Computed properties of Fr3CsBr4I4 (Amm2)

Fr3CsBr4I4 was derived from FrBrCl (C2/m; itself a constructed crystal) by replacing 25% of the Fr by Cs in an ordered pattern, then replacing Cl by I.

Our DFT code relaxed the cell in HSE06, with our DFT code's soft PAW datasets, plane waves to 480 eV, Gaussian smearing of 0.02 eV, and energies, forces and stresses corrected to twice the k-points along each axis by r2SCAN's change. That geometry also served for r2SCAN+SOC (our DFT code). A copy was also relaxed with r2SCAN (our DFT code).

Computing times, on virtual CPUs of a shared Intel Xeon server
Method | k-points | One run
HSE06 (our DFT code) | 3×3×3 | 2.4 min on 6 CPUs
r2SCAN (our DFT code) | 4×4×4 | 3.3 min on 2 CPUs
r2SCAN+SOC (our DFT code) | 4×4×4 | 3.7 min on 6 CPUs
DSH (VASP) | 2×2×2 | not given
One run is the wall time to compute the 12-atom cell from scratch, at fixed geometry with those k-points, plus any analysis of its bands, orbitals and charges, which differs between methods. One run of DSH (VASP) leaves out the run for its permittivity. Semilocal runs correct the energies, forces and stresses of HSE06 (our DFT code) for a coarse k-mesh, and a single run's time leaves them out.

The formation energy's elemental references include the Br2 molecule and the I2 molecule. The HSE06 k-mesh is coarse, which can put its gap about 0.05 eV off.

The crystal is orthorhombic (Amm2). Its primitive cell in POSCAR format:
Fr3CsBr4I4
1.0
-1.0678 5.3541 5.2466
1.0677 5.3539 -5.2463
-12.0527 -2.6769 0.2788
I Br Cs Fr
4 4 1 3
Direct
0.5 0.1857 0.3713
0 0.6863 0.3727
0 0.3159 0.6319
0.5 0.8155 0.631
0.5 0.0519 0.1037
0 0.5533 0.1066
0 0.4484 0.8969
0.5 0.9471 0.8942
0.5 0.3513 0.7025
0 0.8578 0.7156
0 0.1437 0.2875
0.5 0.643 0.2861

Property | Method and value
Band gap (eV) | HSE06 gives 2.49, r2SCAN gives 1.55, r2SCAN+SOC gives 1.88
Formation energy (eV/atom) | HSE06 gives −1.210, r2SCAN gives −1.358
Volume per atom (Å³) | HSE06 gives 56.16, r2SCAN gives 51.52
Harmonic-mean electron mass (m_e) | r2SCAN gives 0.906

The hybrid DSH in the program VASP disagrees on the band gap, giving 3.47 eV. SOGGA in the program VASP disagrees on the volume per atom, giving 47.34 Å³.

At 0 K, HSE06 finds no imaginary vibration at the zone centre, though PBEsol in our DFT code finds a vibration that is very soft or unstable.